Relaxed structures from a DFT study of interstitial H near the interface of amorphous HfO2 on amorphous InGaZnO4

They can include metastable forms and reference structures, such as a clean host or a free molecule. Learned potentials proposed many of the starting structures, and made any amorphous part.

A periodic cell (Ga40HHf80In40O320Zn40, charge +1), relaxed in HSE06:
521
Lattice="11 11 0 -11 11 0 0 0 26.3517" pbc="T T T"
O -3.086 12.057 0.038
O -4.935 8.413 0.082
O 6.054 8.427 0.116
O 7.891 12.081 0.065
In -9.284 9.326 0.244
In 1.708 9.342 0.233
O 4.35 5.75 0.435
O 4.361 16.733 0.427
O -5.816 11.093 0.478
O 5.192 11.1 0.48
Ga 0.862 4.342 0.717
O -7.566 8.289 0.66
O 3.422 8.304 0.667
Ga 0.857 15.333 0.719
In -1.441 2.142 0.913
O -0.607 5.629 0.875
In -1.425 13.114 0.913
O -0.614 16.604 0.875
Zn -5.783 13.031 1.008
Zn 5.239 13.038 1.009
O 0.179 7.999 1.113
O 0.199 18.971 1.126
O -3.328 9.78 1.494
O 7.673 9.802 1.52
Zn -4.019 7.51 1.584
Zn 6.975 7.48 1.577
O -3.811 5.434 1.679
O -3.812 16.415 1.68
In -6.168 9.571 1.81
In 4.846 9.576 1.815
In -1.296 9.546 1.882
O -10.263 10.298 1.857
O 0.749 10.307 1.863
In -9.12 12.037 1.92
In 1.898 12.044 1.926
In -1.296 20.53 1.873
O 0.771 2.848 1.992
O 1.838 5.38 1.974
Zn -3.734 11.59 2.037
O 0.756 13.834 1.984
O 1.845 16.366 1.977
Zn 7.276 11.606 2.079
Ga -1.997 5.525 2.216
In 3.625 6.623 2.202
O -7.359 13.146 2.211
O 3.654 13.158 2.209
Ga -1.998 16.506 2.221
In 3.637 17.611 2.193
O -2.22 7.457 2.325
O -2.221 18.447 2.309
Ga 0.637 6.779 2.445
O -4.387 13.41 2.371
O 6.611 13.426 2.383
Ga 0.655 17.764 2.463
O -1.754 3.685 2.623
O -1.762 14.662 2.637
O -1.743 11.86 2.658
O 9.249 11.907 2.691
O -5.646 7.756 2.768
O 5.357 7.754 2.765
O -7.8 10.44 2.823
O 3.217 10.452 2.829
Zn 2.941 3.784 2.881
Zn 2.959 14.791 2.893
Zn -4.804 15.209 2.902
Zn 6.205 15.225 2.906
O 1.973 7.832 3.107
O 1.987 18.825 3.111
O 4.503 4.891 3.448
O -5.14 10.838 3.384
O 5.869 10.844 3.41
O 4.513 15.903 3.461
O -0.533 5.939 3.63
Ga -9.372 9.613 3.574
Ga 1.642 9.623 3.566
O -0.533 16.925 3.627
Zn -6.76 11.923 3.708
Zn 4.257 11.94 3.712
In 0.106 3.863 3.79
Zn -2.854 13.444 3.834
Zn 8.177 13.464 3.843
In 0.107 14.845 3.789
O -0.701 9.293 3.938
O -0.695 20.292 3.93
O -9.78 11.599 4.105
O 1.227 11.617 4.1
O -3.333 5.986 4.543
In -1.883 7.594 4.533
O -3.325 16.985 4.525
In -1.877 18.595 4.518
O 1.997 4.026 4.576
In -0.799 11.371 4.598
In 10.198 11.367 4.613
O 1.997 15.013 4.577
In -5.207 7.176 4.731
In 5.811 7.186 4.719
Ga -4.152 10.372 4.833
O 3.702 6.858 4.924
Ga 6.851 10.377 4.864
O 3.684 17.839 4.948
O -3.717 8.641 4.978
O 7.293 8.644 4.988
O -4.221 14.275 5.035
O 6.808 14.264 5.048
O -0.794 2.65 5.187
O -2.819 11.666 5.225
O -0.78 13.636 5.193
O 8.195 11.648 5.271
O -8.943 9.424 5.43
O 2.073 9.445 5.419
O -7.251 12.68 5.402
O 3.765 12.702 5.407
In 3.652 4.854 5.506
In 3.637 15.838 5.538
Ga -3.731 4.811 5.902
Ga -3.732 15.817 5.887
Ga -7.994 8.02 6.13
Ga 3.017 8.036 6.106
In -8.975 11.601 6.089
In 2.031 11.626 6.083
Zn -5.561 13.15 6.062
Zn 5.462 13.152 6.072
O -5.359 5.605 6.298
O -5.011 11.08 6.316
O 5.996 11.085 6.349
O -5.349 16.631 6.288
O -1.09 7.496 6.493
O -0.027 10.739 6.495
O -1.078 18.498 6.464
O -0.037 21.746 6.523
O -6.241 8.469 6.713
O 4.752 8.496 6.717
Zn 0.39 8.788 6.75
Zn 0.385 19.797 6.775
Ga -0.357 3.046 6.933
Ga -0.356 14.042 6.94
Ga -3.256 11.964 7.075
Ga 7.764 11.976 7.11
O 1.831 7.427 7.348
O 0.077 4.76 7.414
O -2.664 4.884 7.412
O 0.071 15.755 7.431
O -2.668 15.891 7.396
O 1.826 18.428 7.388
O 3.324 4.5 7.52
Ga -6.111 10.138 7.458
Ga 4.874 10.159 7.479
O 1.013 1.923 7.582
Ga -1.236 6.079 7.611
O 1.005 12.914 7.602
O 3.292 15.494 7.551
Ga -1.234 17.087 7.584
Zn -5.436 6.96 7.712
Zn 5.571 6.992 7.696
O -7.852 10.693 7.698
O 3.135 10.729 7.704
O -4.519 13.231 7.702
O 6.493 13.243 7.721
O -1.779 2.17 7.792
O -1.799 13.16 7.763
Zn 1.763 5.601 8.014
O -2.536 10.584 8.056
O 8.476 10.63 8.145
Zn 1.748 16.603 8.073
In -0.604 11.372 8.427
In 10.429 11.401 8.486
O -3.804 7.263 8.687
O 7.192 7.3 8.678
O 0.597 9.514 8.83
O 0.604 20.529 8.848
In -3.182 3.458 8.943
In -3.186 14.447 8.914
O -5.233 10.388 9.024
Zn 2.057 2.252 9.125
O 5.742 10.418 9.052
Ga 4.261 4.539 9.179
O 4.523 6.444 9.221
In -3.432 9.179 9.235
Ga 2.365 10.008 9.246
Zn 2.028 13.262 9.164
Ga 4.204 15.536 9.234
O 4.507 17.431 9.229
In 7.556 9.2 9.265
Ga -8.61 9.992 9.259
O -0.761 17.657 9.332
O -0.731 6.606 9.376
Zn -5.481 12.361 9.44
Zn 5.5 12.402 9.453
O -7.041 13.7 9.529
O 3.932 13.693 9.562
O 2.396 5.432 10.019
Ga -0.098 8.297 10.049
O 3.628 8.919 9.996
O -4.879 15.496 9.958
O 6.117 15.475 9.994
O -7.367 8.907 10.054
O 2.4 16.381 10.09
Ga -0.101 19.319 10.065
O -8.858 11.486 10.236
O 2.14 11.465 10.287
O -3.83 12.97 10.288
O 7.182 12.953 10.297
O -0.916 11.885 10.389
O -0.868 0.926 10.471
In -4.673 6.586 10.54
In 6.33 6.61 10.521
Ga 3.167 7.15 10.491
Ga 3.155 18.121 10.525
O -1.957 3.921 10.64
O -1.72 8.987 10.566
O -2.01 14.951 10.63
O -1.728 20.012 10.592
Ga -1.331 5.632 10.845
Ga -1.381 16.676 10.783
O 1.372 2.768 10.906
O 1.344 13.751 10.946
O 1.393 7.877 11.059
O -4.474 8.75 11.066
O 6.482 8.786 11.081
Ga -6.048 9.799 11.136
Ga 4.911 9.85 11.097
O 1.384 18.873 11.068
O -5.974 11.637 11.28
In 8.321 11.635 11.341
O 5.024 11.68 11.307
In -2.678 11.689 11.37
Ga 1.746 4.437 11.474
In -7.604 12.868 11.519
O -2.81 6.382 11.625
Zn -10.278 11.603 11.634
Zn 0.63 11.587 11.557
In 3.365 12.851 11.579
Ga 1.695 15.409 11.612
O -2.837 17.426 11.598
Zn 6.768 14.335 11.702
Zn -4.192 14.385 11.684
O -6.465 6.706 11.816
O 4.538 6.749 11.82
O 0 16.208 11.902
O 0.065 5.085 11.98
O 3.45 3.954 12.139
O 3.446 14.917 12.2
In -1.121 3.131 12.476
In -2.45 8.441 12.482
In -1.125 14.245 12.489
In -2.411 19.419 12.524
O 0.254 9.928 12.566
O 0.267 20.925 12.564
Ga 4.468 5.256 12.844
O -6.635 9.379 12.847
O 4.247 9.428 12.789
Ga 1.038 8.309 12.932
O 7.942 13.132 12.898
O -3.078 13.171 12.9
Ga 4.449 16.242 12.873
O -2.942 10.5 12.991
O 8.138 10.491 13.008
Ga 1.032 19.306 12.954
O -8.415 11.931 13.147
O -4.839 15.536 13.127
O 6.158 15.507 13.136
O -0.247 12.543 13.188
O -0.111 1.588 13.316
O -0.625 7.443 13.3
O 2.622 12.022 13.326
O 1.989 6.687 13.442
O -0.624 18.468 13.362
Zn 5.545 8.304 13.512
O 2.007 17.712 13.465
O 1.112 14.891 13.607
Zn -3.245 5.76 13.657
Zn -3.266 16.79 13.708
O -3.708 7.615 13.849
O 7.23 7.633 13.824
Zn -5.377 8.353 13.759
O 1.365 3.836 13.871
Zn -0.774 10.709 13.944
Zn 10.156 10.722 13.893
O -1.549 4.55 13.978
O -1.631 15.616 13.985
Hf 0.195 5.746 14.135
Zn -7.711 10.268 14.09
Zn 3.261 10.332 14.139
Hf 0.235 16.72 14.135
H 2.18 4.158 14.282
Hf 1.398 13.101 14.476
Hf -3.621 11.985 14.612
Hf 7.388 11.998 14.643
Hf 1.61 1.72 14.702
O 4.208 5.538 14.668
O 1.832 8.861 14.717
O 4.286 16.595 14.7
O 1.872 19.861 14.764
O -5.334 13.296 15.078
O 5.635 13.28 15.112
Hf 2.971 7.176 15.252
O 4.712 8.219 15.333
Hf 3.004 18.182 15.295
O -2.102 10.889 15.373
O 8.849 10.884 15.416
Hf -5.401 15.266 15.413
Hf 5.631 15.259 15.407
O -6.301 8.329 15.499
O -10.526 11.104 15.463
O 0.607 11.301 15.517
O -3.661 5.157 15.593
O 6.027 10.845 15.715
O -5.017 10.859 15.719
O -2.594 13.361 15.708
O 8.469 13.383 15.708
O -3.701 16.188 15.653
O 1.622 5.711 15.809
O -7.98 11.207 15.779
O -7.989 13.814 15.825
O 1.648 16.692 15.82
O -0.834 6.038 15.891
O 2.842 13.609 15.864
O 0.072 13.778 15.949
O -0.808 16.992 15.91
O 0.315 2.549 16.1
O 3.289 10.739 16.057
Hf -1.878 4.314 16.189
Hf -1.86 15.278 16.183
Hf -6.461 12.326 16.523
Hf 4.49 12.252 16.54
Hf -1.055 1.12 16.585
Hf -1.061 12.163 16.56
Hf 1.299 9.733 16.699
Hf 1.196 20.66 16.74
Hf 5.827 9.049 16.793
O -3.464 7.822 16.932
O 7.489 8.031 16.956
Hf -5 9.113 16.979
O 2.393 7.877 17.126
O -0.208 8.258 17.123
O 2.368 18.851 17.165
O -0.253 19.223 17.156
O 5.39 15.349 17.346
Hf 0.576 6.41 17.436
O -5.636 15.316 17.352
Hf 0.569 17.373 17.443
Hf 1.77 3.356 17.497
Hf 1.717 14.313 17.502
O -0.148 4.334 17.584
O -0.155 15.321 17.665
O -0.667 10.589 17.793
O 10.442 10.585 17.838
O 5.076 7.428 17.926
O -2.718 4.634 17.955
O -5.847 7.524 18.04
O -5.106 12.535 18.036
O 5.819 12.496 18.041
O -2.724 15.625 17.953
Hf -1.997 8.695 18.127
Hf -4.249 6.128 18.193
O -7.528 13.25 18.234
Hf -4.281 17.116 18.171
Hf -2.003 19.742 18.177
O -1.672 1.956 18.317
O -3.465 10.094 18.277
O -8.783 10.311 18.275
O -1.716 12.945 18.311
O 3.434 13.29 18.282
O 2.185 10.269 18.362
O 2.068 5.161 18.538
O 5.055 9.955 18.5
O -6.097 10.07 18.472
O 2.064 16.131 18.548
O 7.912 10.391 18.573
O 0.973 12.927 18.668
O 1.05 2.102 18.821
Hf -7.497 8.539 19.022
Hf 3.526 8.511 19.018
Hf -5.781 14.233 19.179
Hf 5.196 14.236 19.16
O -2.909 18.185 19.235
Hf -1.135 3.743 19.293
O -0.425 6.121 19.313
O -2.865 7.177 19.269
Hf -1.215 14.746 19.304
O -0.436 17.153 19.322
O -5.197 5.309 19.73
O 1.65 7.77 19.681
Hf -4.718 11.266 19.68
Hf -1.168 11.41 19.654
Hf 9.654 11.396 19.677
Hf 2.558 11.832 19.71
Hf -8.441 11.855 19.677
O -5.18 16.296 19.717
O 1.637 18.795 19.7
Hf 6.291 11.271 19.759
O -1.01 9.096 19.906
O -1.052 19.99 19.991
O -4.168 13.536 20.208
O 6.806 13.506 20.177
Hf 1.371 5.776 20.373
O -6.441 12.298 20.36
O 4.541 12.275 20.381
Hf 1.354 16.784 20.37
O -2.368 4.718 20.514
O -2.383 15.766 20.53
O -8.037 9.943 20.601
O 3.007 9.92 20.605
O -10.491 11.167 20.617
O -6.77 7.63 20.677
O 4.24 7.594 20.658
O -2.867 11.061 20.684
O 0.595 11.178 20.654
O 0.388 15.053 20.715
O -1.289 2.184 20.759
O 0.394 4.066 20.759
O -1.261 13.166 20.762
O -6.86 14.841 20.796
O 4.159 14.832 20.801
Hf -1.751 6.6 20.945
O 8.082 11.186 20.937
Hf -1.759 17.668 20.928
Hf 0.791 9.111 21.038
Hf 0.773 20.134 21.06
O -5.006 9.946 21.416
O 5.978 9.921 21.437
O -8.717 12.981 21.405
O 2.271 13.031 21.384
Hf 4.644 5.732 21.605
Hf 4.659 16.733 21.593
Hf -3.491 3.547 21.749
O 0.146 7.044 21.731
Hf -3.493 14.594 21.775
O 0.142 18.029 21.755
Hf 0.393 2.231 21.868
O -3.051 7.82 21.862
Hf 0.393 13.284 21.898
O -3.081 18.83 21.886
O 2.525 5.935 21.989
O 2.528 16.931 21.975
Hf -6.82 9.23 22.246
O -4.495 5.224 22.281
Hf 4.182 9.229 22.259
Hf -3.095 9.777 22.317
Hf -6.878 13.337 22.33
Hf 4.118 13.343 22.33
O -4.519 16.242 22.298
Hf 7.892 9.781 22.402
O -0.911 9.58 22.526
O 2.078 8.688 22.591
O 2.077 19.69 22.601
O -0.935 20.564 22.58
O -2.067 5.607 22.848
O -6.95 11.229 22.838
O 4.025 11.231 22.848
O -4.84 13.447 22.904
O 6.149 13.434 22.892
O -2.083 16.61 22.852
O -5.907 7.399 23.084
O 5.071 7.401 23.094
O -2.301 2.889 23.249
O 4.133 4.291 23.219
O -2.268 13.895 23.23
O 4.142 15.297 23.212
Hf 1.528 17.963 23.445
O 0.598 0.818 23.457
O 0.391 3.381 23.529
Hf 1.528 6.971 23.455
O 0.602 11.843 23.454
O 0.413 14.424 23.544
Hf -3.766 6.743 23.56
Hf -3.768 17.741 23.577
O -2.493 11.138 23.937
O 8.504 11.114 24.025
O -3.749 8.799 24.057
O 7.23 8.781 24.117
Hf -1.313 4.407 24.339
Hf -0.616 10.429 24.344
O -7.751 13.106 24.298
O 3.253 13.124 24.303
Hf -1.32 15.427 24.347
Hf 10.392 10.422 24.383
O -7.034 9.271 24.492
O 3.956 9.28 24.507
O 0.079 6.029 24.572
O -4.881 11.329 24.59
O 6.115 11.327 24.586
Hf -3.66 12.985 24.559
Hf 7.308 13.006 24.584
O 0.084 17.032 24.584
O 2.944 6.361 24.7
O 2.95 17.346 24.689
O -5.118 5.859 24.885
O 0.616 8.64 24.876
Hf -6.877 11.241 24.869
Hf 4.122 11.249 24.874
O -5.122 16.867 24.901
O 0.616 19.638 24.896
Hf 1.196 2.063 25.003
Hf 1.197 13.061 25.014
Hf 3.982 4.375 25.184
O -2.515 6.389 25.235
Hf 3.981 15.364 25.174
O -2.506 17.373 25.245
Hf -6.43 7.43 25.315
Hf 4.568 7.443 25.33
O -2.784 3.635 25.576
O -2.798 14.627 25.553
O 5.548 14.093 25.747
Hf -0.848 7.292 25.84
O -1.705 9.256 25.838
Hf -3.722 10.02 25.759
Hf 7.278 10.042 25.792
O -5.471 14.107 25.77
O -0.204 0.806 25.927
O -0.278 3.339 25.939
O -0.202 11.783 25.91
O -0.287 14.322 25.939
Hf -0.844 18.283 25.859
O -1.699 20.248 25.89
O 2.239 3.701 25.996
O 2.237 14.701 26.001
O -8.622 11.376 26.122
O 2.379 11.395 26.125
Zn -4.173 4.827 26.239
Zn -4.188 15.798 26.243
